Relaxed point defects in AgCuAl2Se4 (I-4)

Each is one defect in a periodic cell, named by the atoms that it adds and removes. Nearby atoms may have rearranged, and its site needn't be the most stable one. Unless it was free, the lattice is the bulk crystal's, which may come from another functional.

One Se vacancy (Ag6Al12Cu6Se23, charge +2), loosely relaxed in r2SCAN:
47
Lattice="2.8875 -8.6625 -5.5339 2.8875 8.6625 -5.5339 8.6625 -2.8875 5.5339" pbc="T T T"
Cu 5.752 -3.243 -8.144
Cu 5.233 3.246 -7.847
Al 9.198 -0.779 -7.713
Se 7.023 -1.398 -7.087
Se 4.464 1.187 -7.065
Se 4.147 -4.448 -6.849
Al 6.25 -5.1 -6.152
Ag 3.037 2.898 -5.72
Ag 8.649 -2.83 -5.618
Al 5.828 -0.007 -5.503
Se 7.099 -4.449 -4.065
Se 10.269 -1.403 -4.086
Se 7.236 1.329 -4.137
Se 4.486 4.369 -4.087
Se 12.898 -4.576 -3.971
Se 4.467 -1.291 -4.032
Al 5.894 2.832 -2.862
Cu 8.639 -5.903 -2.779
Al 11.522 -2.994 -2.777
Al 5.749 -2.877 -2.791
Cu 8.714 -0.065 -2.764
Cu 2.814 0.048 -2.821
Cu 8.565 5.922 -2.677
Se 4.259 1.622 -1.577
Se 4.246 -4.253 -1.48
Se 9.901 -4.237 -1.515
Se 7.269 -1.551 -1.486
Se 10.035 1.562 -1.483
Se 7.316 4.192 -1.452
Se 10.046 -9.934 -1.408
Se 7.254 -7.408 -1.42
Se 1.548 -1.488 -1.435
Ag 11.191 5.478 -0.205
Ag 5.809 0.111 -0.122
Ag 5.849 -5.673 0.029
Al 2.877 -2.911 -0.032
Al 8.631 -2.855 -0.016
Al 8.672 2.83 0.013
Al 8.705 -8.601 0.08
Ag 11.47 -5.502 0.074
Se 4.281 -1.503 1.314
Se 10.042 -1.467 1.349
Se 7.31 1.487 1.444
Se 9.971 -7.152 1.466
Se 7.294 -4.124 1.519
Al 8.659 -0.055 2.68
Al 8.62 -5.671 2.793

One Se vacancy (Ag6Al12Cu6Se23, charge -2), relaxed in r2SCAN:
47
Lattice="2.8875 -8.6625 -5.5339 2.8875 8.6625 -5.5339 8.6625 -2.8875 5.5339" pbc="T T T"
Cu 5.807 -2.65 -8.499
Al 8.306 -0.165 -8.392
Cu 5.681 2.938 -8.31
Se 4.402 -4.255 -7.324
Se 4.479 1.233 -7.05
Se 7.141 -1.608 -6.751
Al 5.279 -5.732 -5.59
Ag 2.95 2.814 -5.573
Al 5.77 -0.131 -5.517
Ag 8.796 -3.135 -5.339
Ag 4.046 -7.48 -4.403
Se 12.949 -4.227 -4.326
Se 6.949 -4.539 -4.119
Se 10.243 -1.35 -4.075
Se 7.063 1.33 -4.095
Se 4.458 4.411 -4.129
Se 4.362 -1.386 -4.03
Al 11.576 -2.941 -2.859
Cu 8.567 -5.85 -2.786
Al 5.761 -2.954 -2.819
Cu 8.637 -0.016 -2.777
Al 5.714 2.856 -2.769
Cu 2.816 0 -2.676
Se 7.235 -7.504 -1.555
Se 4.256 -4.297 -1.483
Se 10.005 -4.239 -1.539
Se 7.245 -1.581 -1.474
Se 10.055 1.53 -1.477
Se 4.122 1.668 -1.458
Se 7.336 4.167 -1.53
Se 10.185 -10.048 -1.362
Se 1.448 -1.504 -1.327
Al 8.671 -8.697 -0.096
Ag 5.85 -5.89 -0.055
Ag 11.589 -5.834 -0.092
Ag 5.596 0.007 -0.074
Al 2.924 -2.891 -0.035
Al 8.658 -2.909 -0.049
Al 8.696 2.894 -0.018
Se 9.967 -7.283 1.406
Se 7.354 -4.29 1.425
Se 9.96 -1.536 1.416
Se 7.281 1.515 1.36
Se 4.243 -1.618 1.487
Al 8.607 0.028 2.73
Al 8.715 -5.748 2.8
Cu 5.884 -2.841 2.789

One Se vacancy (Ag6Al12Cu6Se23, charge +1, atomic moments summing to 0.5 μB), loosely relaxed in r2SCAN:
47
Lattice="2.8875 -8.6625 -5.5339 2.8875 8.6625 -5.5339 8.6625 -2.8875 5.5339" pbc="T T T"
Cu 5.778 -3.179 -8.108
Cu 5.194 3.273 -7.817
Al 9.393 -1.003 -7.547
Se 7.027 -1.313 -7.125
Se 4.457 1.19 -7.052
Se 4.179 -4.473 -6.843
Al 6.423 -4.896 -6.265
Ag 3.028 2.911 -5.722
Ag 8.515 -2.948 -5.595
Ag 2.849 -2.678 -5.457
Al 5.833 -0.033 -5.51
Al 11.538 0.048 -5.493
Se 7.23 1.337 -4.155
Se 10.225 -1.432 -4.099
Se 4.48 4.377 -4.09
Se 12.884 -4.558 -3.97
Se 7.028 -4.531 -3.993
Se 4.465 -1.292 -4.016
Al 5.882 2.819 -2.863
Al 11.51 -2.97 -2.771
Al 5.75 -2.888 -2.778
Cu 8.703 -0.054 -2.775
Cu 2.833 0.078 -2.798
Cu 8.66 -5.878 -2.748
Cu 8.51 5.962 -2.708
Se 4.262 1.655 -1.552
Se 7.254 -7.419 -1.475
Se 4.235 -4.258 -1.47
Se 9.936 -4.231 -1.474
Se 7.28 -1.553 -1.486
Se 1.538 -1.502 -1.462
Se 10.025 1.57 -1.488
Se 7.32 4.178 -1.459
Se 10.047 -9.934 -1.426
Ag 11.182 5.466 -0.225
Ag 5.809 0.117 -0.129
Ag 5.888 -5.707 -0.019
Al 2.882 -2.902 -0.033
Al 8.632 -2.854 -0.006
Al 8.667 2.838 0.018
Se 4.236 -1.446 1.261
Se 10.041 -1.46 1.356
Se 7.311 1.495 1.449
Se 9.938 -7.183 1.452
Se 7.269 -4.119 1.513
Al 8.675 -0.031 2.698
Al 8.61 -5.674 2.768

One Al vacancy (Ag6Al11Cu6Se24, charge -3), loosely relaxed in r2SCAN:
47
Lattice="2.8875 -8.6625 -5.5339 2.8875 8.6625 -5.5339 8.6625 -2.8875 5.5339" pbc="T T T"
Ag 5.777 -0.015 -11.044
Cu 5.864 -2.942 -8.408
Al 8.665 -0.047 -8.294
Cu 5.751 2.886 -8.221
Se 4.411 -4.446 -6.987
Se 7.161 -1.376 -6.984
Se 4.416 1.292 -6.928
Al 5.786 -5.891 -5.58
Ag 8.771 -3.001 -5.574
Ag 2.897 -2.886 -5.53
Al 5.904 0.003 -5.469
Ag 8.564 2.77 -5.476
Ag 2.962 3.039 -5.484
Al 5.659 5.761 -5.48
Se 7.054 -4.42 -4.089
Se 4.441 -1.361 -4.074
Se 10.255 -1.383 -4.074
Se 4.424 -7.143 -4.015
Se 12.895 -4.433 -4.037
Se 7.031 1.361 -4.005
Se 4.547 4.389 -4.023
Cu 8.612 0.003 -2.898
Cu 8.668 -5.765 -2.816
Al 5.744 -2.895 -2.767
Al 11.6 -2.884 -2.756
Al 11.509 2.886 -2.764
Cu 2.907 0.076 -2.668
Cu 8.64 5.729 -2.657
Se 10.056 -9.967 -1.474
Se 7.313 -7.336 -1.47
Se 10.022 -4.197 -1.467
Se 7.274 -1.554 -1.457
Se 1.505 -1.548 -1.506
Se 10.009 1.545 -1.48
Se 4.245 1.65 -1.52
Se 7.298 4.143 -1.529
Se 4.233 -4.186 -1.426
Ag 5.646 0.101 -0.051
Al 8.644 2.994 -0.076
Al 8.667 -8.671 -0.011
Al 8.639 -2.87 -0.009
Se 7.319 -4.261 1.421
Se 9.991 -1.503 1.422
Se 7.358 1.541 1.415
Se 9.981 -7.305 1.465
Se 4.225 -1.526 1.451
Al 8.685 0.041 2.734

One Al vacancy (Ag6Al11Cu6Se24, charge -2, atomic moments summing to 0.8 μB), relaxed in r2SCAN:
47
Lattice="2.8875 -8.6625 -5.5339 2.8875 8.6625 -5.5339 8.6625 -2.8875 5.5339" pbc="T T T"
Ag 5.777 0.002 -11.053
Cu 5.855 -2.934 -8.394
Al 8.661 -0.036 -8.288
Cu 5.757 2.886 -8.225
Se 4.417 -4.447 -6.984
Se 7.163 -1.377 -6.975
Se 4.425 1.302 -6.922
Al 5.787 -5.884 -5.566
Ag 8.775 -3.016 -5.587
Ag 2.901 -2.884 -5.524
Al 5.891 -0.001 -5.462
Ag 8.576 2.773 -5.491
Ag 2.883 2.982 -5.525
Al 5.69 5.758 -5.49
Se 7.063 -4.417 -4.09
Se 4.436 -1.352 -4.059
Se 10.257 -1.395 -4.086
Se 4.461 4.383 -4.084
Se 4.424 -7.143 -4.015
Se 12.904 -4.42 -4.037
Se 7.072 1.349 -4
Cu 8.651 -0.004 -2.862
Cu 8.667 -5.771 -2.821
Al 5.75 -2.894 -2.769
Al 11.526 2.892 -2.775
Al 11.599 -2.883 -2.738
Cu 8.646 5.741 -2.667
Cu 2.892 0.107 -2.645
Se 7.307 4.144 -1.558
Se 10.053 -9.965 -1.473
Se 7.316 -7.333 -1.472
Se 10.025 -4.21 -1.469
Se 1.511 -1.544 -1.492
Se 7.281 -1.548 -1.454
Se 10 1.566 -1.477
Se 4.256 1.658 -1.516
Se 4.243 -4.194 -1.424
Ag 5.647 0.081 -0.056
Al 8.63 3.009 -0.057
Al 8.67 -8.663 -0.011
Al 8.645 -2.889 -0.01
Se 7.317 -4.261 1.424
Se 9.983 -1.517 1.438
Se 7.351 1.537 1.406
Se 9.989 -7.307 1.471
Se 4.219 -1.531 1.458
Al 8.677 0.047 2.744

One interstitial Se atom (Ag6Al12Cu6Se25, charge -2), relaxed in r2SCAN:
49
Lattice="2.8875 -8.6625 -5.5339 2.8875 8.6625 -5.5339 8.6625 -2.8875 5.5339" pbc="T T T"
Cu 5.732 -2.893 -8.334
Al 8.637 -0.026 -8.321
Se 4.406 1.331 -7.104
Se 4.424 -4.474 -7.021
Se 7.108 -1.346 -7.022
Al 5.758 -5.792 -5.559
Ag 8.676 -2.907 -5.567
Al 5.744 0.03 -5.6
Al 5.771 5.623 -5.482
Ag 3.108 2.2 -5.031
Se 12.818 -4.51 -4.157
Se 4.436 -1.406 -4.187
Se 7.052 1.412 -4.164
Se 4.42 -7.179 -4.126
Se 7.026 -4.366 -4.102
Se 10.245 -1.339 -4.14
Se 4.402 4.305 -4.041
Se 9.965 -6.824 -3.705
Cu 2.857 -5.733 -2.873
Al 11.535 -2.93 -2.869
Cu 8.667 0.078 -2.866
Al 5.724 -2.86 -2.797
Al 5.79 2.873 -2.719
Cu 8.703 5.696 -2.731
Cu 8.421 -5.507 -2.525
Cu 3.31 -0.303 -2.414
Se 10.038 1.934 -1.989
Se 7.169 -1.446 -1.569
Se 10.024 -9.948 -1.511
Se 4.235 -4.258 -1.506
Se 7.166 -7.329 -1.404
Se 9.933 -3.92 -1.411
Se 7.315 4.154 -1.411
Se 1.588 -1.667 -1.337
Se 4.399 1.536 -1.293
Ag 11.503 -5.657 -0.275
Al 8.669 -8.628 -0.071
Ag 11.463 5.721 -0.06
Al 8.608 2.564 -0.026
Ag 5.816 -5.607 0.099
Al 8.813 -2.327 0.087
Ag 5.905 0.031 0.319
Se 9.282 0.208 0.276
Se 10.059 -7.213 1.29
Se 7.418 -3.967 1.265
Se 4.185 -1.615 1.506
Se 10.139 -2.044 2.123
Al 8.784 -5.525 2.499
Al 8.7 0.017 2.587

One interstitial Se atom (Ag6Al12Cu6Se25, charge -1, atomic moments summing to 0.7 μB), loosely relaxed in r2SCAN:
49
Lattice="2.8875 -8.6625 -5.5339 2.8875 8.6625 -5.5339 8.6625 -2.8875 5.5339" pbc="T T T"
Cu 5.75 -2.886 -8.329
Se 4.422 1.329 -7.078
Se 4.408 -4.457 -7.03
Se 7.137 -1.34 -7.03
Al 5.748 -5.782 -5.568
Ag 8.693 -2.89 -5.567
Al 5.787 0.023 -5.599
Al 5.774 5.675 -5.512
Ag 3.135 2.248 -5.037
Se 4.461 -1.411 -4.2
Se 4.413 -7.148 -4.12
Se 12.836 -4.475 -4.128
Se 7.037 -4.363 -4.134
Se 10.232 -1.328 -4.116
Se 7.077 1.41 -4.143
Se 4.412 4.347 -4.061
Se 9.968 -6.828 -3.819
Cu 2.841 -5.726 -2.858
Al 5.752 -8.663 -2.802
Al 5.728 -2.882 -2.821
Al 11.534 -2.907 -2.843
Cu 8.657 0.078 -2.822
Cu 8.665 5.741 -2.763
Al 5.808 2.905 -2.739
Cu 8.451 -5.513 -2.585
Cu 3.319 -0.284 -2.45
Se 10.091 1.814 -1.797
Se 7.184 -1.498 -1.581
Se 10.005 -9.954 -1.496
Se 4.221 -4.239 -1.514
Se 7.211 -7.312 -1.446
Se 9.957 -3.982 -1.414
Se 1.565 -1.609 -1.384
Se 7.33 4.192 -1.434
Se 4.396 1.574 -1.324
Ag 11.498 -5.692 -0.206
Al 8.648 -8.623 -0.053
Ag 5.794 -5.653 0.037
Al 8.639 2.669 -0.018
Ag 11.478 5.75 -0.027
Al 8.766 -2.464 0.073
Ag 5.899 0.01 0.209
Se 9.266 0.008 0.384
Se 10.013 -7.215 1.333
Se 7.365 -4.027 1.299
Se 4.185 -1.57 1.467
Se 10.171 -2.049 2.092
Al 8.718 -5.563 2.551
Al 8.613 0.065 2.668

One interstitial Al atom (Ag6Al13Cu6Se24, charge +3), loosely relaxed in r2SCAN:
49
Lattice="2.8875 -8.6625 -5.5339 2.8875 8.6625 -5.5339 8.6625 -2.8875 5.5339" pbc="T T T"
Cu 5.793 -2.884 -8.386
Al 8.391 -0.004 -8.324
Cu 5.717 2.869 -8.335
Se 4.521 -4.402 -6.97
Se 7.073 -1.394 -6.975
Se 4.398 1.318 -7.022
Al 5.85 -5.791 -5.554
Al 5.732 -0.008 -5.551
Ag 2.93 -2.888 -5.55
Ag 8.626 -2.924 -5.531
Ag 2.941 2.925 -5.546
Ag 8.548 3.069 -5.363
Ag 3.009 8.367 -5.355
Al 11.532 -0.025 -5.349
Se 4.369 -7.105 -4.166
Se 7.166 -4.487 -4.052
Se 12.788 -4.482 -4.065
Se 4.473 -1.398 -4.084
Se 10.167 -1.421 -4.059
Se 7.135 1.321 -4.123
Se 4.499 4.451 -4.116
Al 8.666 -8.674 -3
Al 5.815 2.869 -2.853
Al 5.829 -2.907 -2.817
Cu 2.982 -0.011 -2.787
Cu 8.647 -0.016 -2.774
Cu 8.694 -5.846 -2.738
Al 11.517 -2.909 -2.738
Se 4.289 -4.281 -1.567
Se 10.071 -9.918 -1.462
Se 7.251 -7.434 -1.47
Se 7.322 -1.578 -1.466
Se 1.562 -1.549 -1.536
Se 10.027 1.529 -1.496
Se 4.305 1.558 -1.496
Se 7.271 4.257 -1.519
Se 10.021 -4.263 -1.445
Al 2.858 -3.011 -0.202
Al 8.702 2.963 -0.177
Ag 5.791 -0.021 -0.081
Al 8.695 -2.893 -0.017
Se 10.005 -7.258 1.445
Se 10.101 -1.57 1.418
Se 7.352 -4.199 1.473
Se 4.12 -1.492 1.473
Se 7.445 1.467 1.505
Al 8.647 -5.771 2.755
Cu 5.785 -2.843 2.758
Al 8.956 -0.022 2.767

One interstitial Al atom (Ag6Al13Cu6Se24, charge +2, atomic moments summing to 0.6 μB), loosely relaxed in r2SCAN:
49
Lattice="2.8875 -8.6625 -5.5339 2.8875 8.6625 -5.5339 8.6625 -2.8875 5.5339" pbc="T T T"
Cu 5.795 -2.889 -8.359
Al 8.445 -0.052 -8.331
Cu 5.721 2.865 -8.317
Se 4.514 -4.414 -6.954
Se 7.093 -1.398 -6.953
Se 4.406 1.307 -7.005
Al 5.652 5.609 -5.676
Ag 2.922 -2.88 -5.554
Al 5.858 -5.794 -5.532
Ag 8.649 -2.954 -5.516
Al 5.745 -0.018 -5.534
Ag 3.03 8.538 -5.471
Al 11.542 -0.03 -5.36
Ag 8.595 3.002 -5.414
Se 4.417 -7.096 -4.108
Se 12.906 -4.385 -4.089
Se 4.474 -1.407 -4.073
Se 7.119 1.33 -4.103
Se 4.397 4.343 -4.111
Se 7.173 -4.496 -4.023
Se 10.186 -1.423 -4.043
Al 8.667 -8.662 -3.054
Al 5.808 -2.928 -2.789
Cu 2.974 -0.02 -2.774
Cu 8.648 -0.011 -2.777
Al 5.805 2.879 -2.821
Cu 8.719 -5.947 -2.744
Al 11.547 -2.922 -2.744
Se 4.256 -4.277 -1.524
Se 10.018 -4.269 -1.466
Se 1.54 -1.572 -1.543
Se 7.32 -1.583 -1.479
Se 4.302 1.552 -1.479
Se 10.031 1.562 -1.523
Se 7.31 4.273 -1.532
Se 10.106 -9.915 -1.41
Se 7.225 -7.43 -1.395
Ag 5.8 -0.025 -0.093
Ag 11.507 -0.026 -0.064
Al 8.774 3.021 -0.143
Al 8.682 -2.901 -0.026
Se 10.008 -7.263 1.449
Se 4.009 -1.588 1.393
Se 10.064 -1.591 1.442
Se 7.558 1.569 1.428
Se 7.314 -4.175 1.466
Al 8.635 -5.753 2.718
Cu 5.751 -2.715 2.742
Al 8.919 0.02 2.741

Se in place of one Ag atom (Ag5Al12Cu6Se25, charge +3), loosely relaxed in r2SCAN:
48
Lattice="2.8875 -8.6625 -5.5339 2.8875 8.6625 -5.5339 8.6625 -2.8875 5.5339" pbc="T T T"
Cu 5.773 -2.892 -8.316
Cu 5.77 2.874 -8.303
Al 8.681 -0.082 -8.22
Se 4.388 -4.413 -7.008
Se 7.116 -1.366 -6.972
Se 4.42 1.327 -7.007
Al 5.817 -5.728 -5.651
Ag 8.606 -2.972 -5.496
Al 5.763 -0.003 -5.529
Al 11.492 0.036 -5.463
Ag 2.897 2.863 -5.532
Al 5.826 5.726 -5.437
Se 4.446 -7.099 -4.063
Se 12.875 -4.471 -4.065
Se 4.428 -1.371 -4.082
Se 10.177 -1.393 -4.097
Se 7.115 1.357 -4.102
Se 4.428 4.397 -4.069
Se 7.036 -4.482 -4.031
Cu 8.646 -5.765 -2.752
Al 5.756 -2.87 -2.759
Cu 2.904 -0.031 -2.763
Cu 8.637 -0.012 -2.792
Al 5.78 2.865 -2.795
Al 11.487 2.863 -2.815
Cu 8.633 5.801 -2.759
Al 11.51 -2.835 -2.734
Se 9.965 -9.953 -1.498
Se 7.306 -7.327 -1.463
Se 4.202 -4.213 -1.472
Se 10.022 -4.228 -1.48
Se 1.602 -1.572 -1.467
Se 7.296 -1.556 -1.468
Se 4.269 1.531 -1.471
Se 10.038 1.514 -1.484
Se 7.275 4.229 -1.483
Al 8.637 2.847 -0.12
Ag 5.767 -5.746 0.018
Ag 11.531 -5.747 0.002
Al 8.668 -2.882 -0.028
Se 0.069 0.005 0.018
Ag 5.854 0.053 0.005
Se 10.007 -7.29 1.465
Se 7.328 -4.217 1.46
Se 4.255 -1.48 1.452
Se 10.012 -1.548 1.453
Se 7.364 1.599 1.486
Al 8.726 0.023 2.692

Se in place of one Ag atom (Ag5Al12Cu6Se25, charge +1), loosely relaxed in r2SCAN:
48
Lattice="2.8875 -8.6625 -5.5339 2.8875 8.6625 -5.5339 8.6625 -2.8875 5.5339" pbc="T T T"
Cu 5.676 -2.868 -8.38
Al 8.664 -0.095 -8.254
Cu 5.709 2.868 -8.245
Se 4.396 -4.417 -7.001
Se 7.089 -1.366 -7.029
Se 4.381 1.289 -6.991
Al 5.824 -5.713 -5.607
Ag 8.654 -2.858 -5.554
Al 5.779 -0.007 -5.548
Ag 8.66 2.89 -5.497
Al 5.798 5.701 -5.472
Al 11.448 0.01 -5.427
Se 7.131 -4.43 -4.07
Se 12.856 -4.368 -4.14
Se 4.48 -1.415 -4.121
Se 7.097 1.344 -4.075
Se 4.418 4.394 -4.057
Se 4.472 -7.045 -4.049
Se 10.161 -1.385 -4.012
Cu 2.979 -0.008 -2.882
Cu 8.665 -5.802 -2.766
Al 11.529 -2.96 -2.772
Al 5.79 -2.909 -2.774
Al 5.769 2.868 -2.77
Cu 8.621 -0.004 -2.72
Al 11.488 2.869 -2.731
Cu 8.621 5.761 -2.704
Se 9.939 -9.933 -1.452
Se 7.273 -7.356 -1.46
Se 4.236 -4.253 -1.473
Se 1.68 -1.619 -1.539
Se 4.243 1.537 -1.475
Se 9.991 -4.25 -1.439
Se 7.272 -1.582 -1.434
Se 9.991 1.554 -1.421
Se 7.264 4.193 -1.44
Se 0.508 0.479 -0.431
Ag 11.506 -5.8 0.021
Al 8.647 -2.907 0.005
Ag 5.768 0.011 -0.001
Ag 11.542 -0.019 -0.011
Al 8.634 2.891 0.046
Se 9.953 -7.306 1.496
Se 7.316 -4.237 1.508
Se 9.988 -1.55 1.456
Se 4.231 -1.541 1.462
Se 7.318 1.491 1.474
Al 8.694 -0.002 2.757

Se in place of one Cu atom (Ag6Al12Cu5Se25, charge +1), relaxed in r2SCAN:
48
Lattice="2.8875 -8.6625 -5.5339 2.8875 8.6625 -5.5339 8.6625 -2.8875 5.5339" pbc="T T T"
Se 5.274 2.324 -8.703
Cu 5.789 -2.932 -8.291
Al 8.764 -0.071 -8.264
Se 4.427 -4.447 -6.957
Se 7.112 -1.302 -7.029
Se 4.144 1.204 -6.847
Al 5.847 -5.75 -5.544
Ag 8.609 -2.87 -5.549
Ag 2.965 -2.841 -5.507
Al 5.869 0.005 -5.487
Al 11.508 -0.043 -5.548
Ag 2.812 3.058 -5.377
Se 4.628 -7.411 -4.286
Se 10.189 -1.374 -4.07
Se 4.502 -1.311 -4.065
Se 7.164 1.431 -4.105
Se 4.522 4.472 -4.076
Se 12.86 -4.458 -4.035
Se 7.116 -4.404 -4.045
Cu 8.615 -5.822 -2.768
Al 11.405 -3.015 -2.814
Cu 2.95 0.043 -2.765
Cu 8.686 0.054 -2.796
Al 5.818 2.924 -2.773
Al 5.847 -2.819 -2.723
Al 11.512 3.006 -2.66
Cu 8.706 5.761 -2.718
Se 4.309 -4.092 -1.5
Se 1.601 -1.529 -1.477
Se 7.384 -1.49 -1.458
Se 4.31 1.593 -1.475
Se 10.016 1.594 -1.453
Se 10.046 -9.966 -1.442
Se 7.269 -7.33 -1.417
Se 9.961 -4.297 -1.41
Se 7.308 4.244 -1.425
Ag 5.754 -5.65 -0.061
Ag 11.431 5.613 -0.109
Al 8.672 -2.856 0.017
Al 2.989 -2.843 -0.009
Ag 5.806 0.015 -0.012
Al 8.629 2.88 0.022
Se 9.867 -7.172 1.399
Se 7.335 -4.221 1.466
Se 4.327 -1.538 1.484
Se 10.014 -1.52 1.488
Se 7.33 1.519 1.49
Al 8.681 0.013 2.78

Se in place of one Al atom (Ag6Al11Cu6Se25, charge +1), relaxed in r2SCAN:
48
Lattice="2.8875 -8.6625 -5.5339 2.8875 8.6625 -5.5339 8.6625 -2.8875 5.5339" pbc="T T T"
Ag 5.772 0.032 -11.035
Cu 5.752 -2.841 -8.275
Cu 5.758 2.898 -8.265
Se 4.415 -4.447 -6.994
Se 7.173 -1.348 -6.979
Se 4.419 1.33 -6.963
Al 5.761 -0.054 -5.554
Al 5.725 -5.791 -5.51
Ag 2.885 -2.89 -5.524
Ag 8.658 -2.925 -5.496
Se 4.288 4.552 -4.163
Se 7.092 -4.442 -4.077
Se 12.89 -4.386 -4.061
Se 4.44 -1.371 -4.063
Se 10.253 -1.39 -4.094
Se 7.262 1.221 -4.131
Se 4.421 -7.135 -4.029
Al 5.781 -8.658 -2.761
Cu 8.668 -5.777 -2.769
Al 5.77 -2.909 -2.773
Cu 8.724 -0.086 -2.759
Cu 2.798 -0.041 -2.794
Se 5.788 2.847 -2.781
Al 11.556 -2.889 -2.737
Se 10.06 -9.962 -1.458
Se 7.317 -7.335 -1.468
Se 10.028 -4.229 -1.464
Se 7.291 -1.575 -1.466
Se 1.473 -1.545 -1.459
Se 10.001 1.57 -1.487
Se 4.241 -4.213 -1.443
Se 4.109 1.371 -1.377
Se 7.436 4.376 -1.42
Al 8.676 -8.653 -0.006
Ag 5.788 -5.783 -0.022
Al 8.667 -2.896 -0.024
Al 2.883 -2.843 -0.035
Ag 5.796 -0.029 0.036
Ag 11.516 0.021 -0.031
Al 8.7 2.9 0.015
Se 7.339 -4.253 1.43
Se 9.978 -1.515 1.427
Se 7.335 1.545 1.437
Se 9.997 -7.306 1.467
Se 4.206 -1.534 1.471
Al 8.654 -5.781 2.741
Cu 5.862 -2.83 2.745
Al 8.67 0.021 2.74

Ag in place of one Se atom (Ag7Al12Cu6Se23, charge +1), relaxed in r2SCAN:
48
Lattice="2.8875 -8.6625 -5.5339 2.8875 8.6625 -5.5339 8.6625 -2.8875 5.5339" pbc="T T T"
Cu 5.799 -2.915 -8.242
Cu 5.354 3.237 -7.984
Se 4.47 1.268 -7.056
Se 4.445 -4.505 -6.974
Se 7.176 -1.323 -7.013
Ag 2.964 -2.845 -5.621
Ag 2.978 2.883 -5.602
Al 5.721 -5.908 -5.481
Ag 8.654 -2.921 -5.524
Al 5.839 -0.011 -5.519
Ag 8.704 2.852 -5.516
Al 5.787 5.767 -5.513
Se 7.062 -4.464 -4.099
Se 4.464 -1.356 -4.098
Se 10.228 -1.36 -4.094
Se 7.117 1.373 -4.055
Se 4.455 4.407 -4.059
Se 12.915 -4.456 -4.047
Ag 4.081 -7.045 -3.85
Al 5.806 -8.665 -2.831
Cu 8.664 -5.774 -2.81
Al 5.778 -2.898 -2.804
Al 11.535 -2.912 -2.813
Cu 2.913 0.021 -2.804
Cu 8.675 0.002 -2.762
Al 5.776 2.885 -2.732
Se 10.065 -9.957 -1.452
Se 7.307 -7.327 -1.505
Se 10.026 -4.221 -1.493
Se 7.309 -1.578 -1.499
Se 1.581 -1.542 -1.47
Se 10.064 1.559 -1.477
Se 7.326 4.22 -1.451
Se 4.269 -4.237 -1.443
Se 4.251 1.522 -1.444
Ag 11.442 5.658 -0.124
Al 8.643 -8.655 -0.023
Al 8.679 -2.878 -0.031
Ag 5.823 -0.008 -0.022
Al 8.688 2.866 -0.015
Se 9.968 -7.202 1.37
Se 7.332 -4.212 1.444
Se 4.258 -1.535 1.442
Se 10.036 -1.515 1.403
Se 7.357 1.522 1.448
Al 8.71 0.001 2.725
Al 8.654 -5.718 2.763
Cu 5.808 -2.869 2.787

Ag in place of one Se atom (Ag7Al12Cu6Se23, charge -1), relaxed in r2SCAN:
48
Lattice="2.8875 -8.6625 -5.5339 2.8875 8.6625 -5.5339 8.6625 -2.8875 5.5339" pbc="T T T"
Cu 5.8 -2.633 -8.465
Al 8.497 0.057 -8.061
Cu 5.39 3.1 -7.772
Se 4.435 -4.248 -7.283
Se 4.399 1.15 -6.91
Se 7.172 -1.554 -6.767
Al 5.447 -5.877 -5.807
Ag 2.995 2.923 -5.576
Ag 2.975 -2.964 -5.548
Al 11.658 -0.067 -5.465
Al 5.803 -0.146 -5.447
Ag 8.694 -3.149 -5.298
Se 12.982 -4.203 -4.303
Se 6.883 -4.635 -4.094
Se 7.134 1.33 -4.093
Se 4.487 4.451 -4.071
Se 4.385 -1.39 -3.974
Se 10.252 -1.403 -4.036
Ag 4.464 -6.751 -3.609
Cu 8.623 -5.806 -2.793
Al 5.753 -2.981 -2.798
Al 11.568 -2.988 -2.809
Cu 8.661 -0.039 -2.761
Al 5.825 2.896 -2.805
Cu 2.769 0.091 -2.65
Al 11.563 2.907 -2.733
Se 10.085 -10.018 -1.475
Se 10.029 -4.286 -1.476
Se 7.276 -1.624 -1.483
Se 10.036 1.544 -1.467
Se 4.3 1.616 -1.524
Se 7.338 4.224 -1.482
Se 7.448 -7.421 -1.353
Se 1.498 -1.556 -1.368
Se 4.284 -4.235 -1.329
Ag 0.875 0.873 -0.427
Ag 5.911 -5.858 0.015
Al 8.69 -2.905 -0.03
Ag 5.72 -0.032 -0.035
Al 8.721 2.933 -0.003
Al 2.944 -2.811 0.081
Se 9.987 -1.475 1.395
Se 7.311 1.559 1.368
Se 10.054 -7.298 1.539
Se 7.368 -4.227 1.481
Se 4.182 -1.434 1.559
Cu 5.757 -2.842 2.747
Al 8.636 0.065 2.722

Ag in place of one Se atom (Ag7Al12Cu6Se23, charge -3), loosely relaxed in r2SCAN:
48
Lattice="2.8875 -8.6625 -5.5339 2.8875 8.6625 -5.5339 8.6625 -2.8875 5.5339" pbc="T T T"
Cu 5.746 -2.739 -8.385
Al 8.479 -0.243 -8.413
Cu 5.438 3.195 -7.784
Se 4.37 -4.371 -7.199
Se 4.369 1.182 -6.978
Se 7.151 -1.561 -6.787
Al 5.39 -6.044 -5.734
Ag 3.033 2.99 -5.585
Al 5.793 -0.103 -5.526
Ag 8.708 -3.18 -5.332
Ag 4.526 -8.362 -5.103
Se 12.925 -4.317 -4.259
Se 7.139 1.355 -4.164
Se 6.86 -4.559 -4.103
Se 4.356 -1.358 -4.087
Se 10.247 -1.423 -4.094
Se 4.49 4.578 -4.121
Ag 4.725 -6.492 -3.149
Al 5.838 2.98 -2.909
Cu 8.509 -5.88 -2.793
Al 11.532 -3.003 -2.837
Al 5.646 -2.939 -2.782
Cu 8.631 -0.044 -2.81
Cu 2.762 0.088 -2.755
Se 1.26 -1.514 -1.698
Se 4.294 1.682 -1.65
Se 9.957 -4.281 -1.532
Se 7.218 -1.563 -1.525
Se 10.001 1.512 -1.53
Se 7.393 4.198 -1.494
Se 7.368 -7.561 -1.45
Se 10.382 -10.176 -1.273
Se 4.026 -3.819 -1.267
Ag 5.544 -5.892 -0.503
Al 8.795 -8.829 -0.079
Al 8.597 -2.907 -0.096
Ag 5.473 -0.013 -0.057
Ag 11.529 -5.852 -0.038
Al 8.68 2.84 -0.005
Al 2.665 -2.156 0.259
Se 7.204 -4.373 1.184
Se 9.931 -1.47 1.291
Se 9.976 -7.38 1.442
Se 7.261 1.472 1.375
Se 4.538 -1.645 1.734
Al 8.551 -5.803 2.562
Al 8.606 -0.025 2.727
Cu 6.153 -2.953 2.876
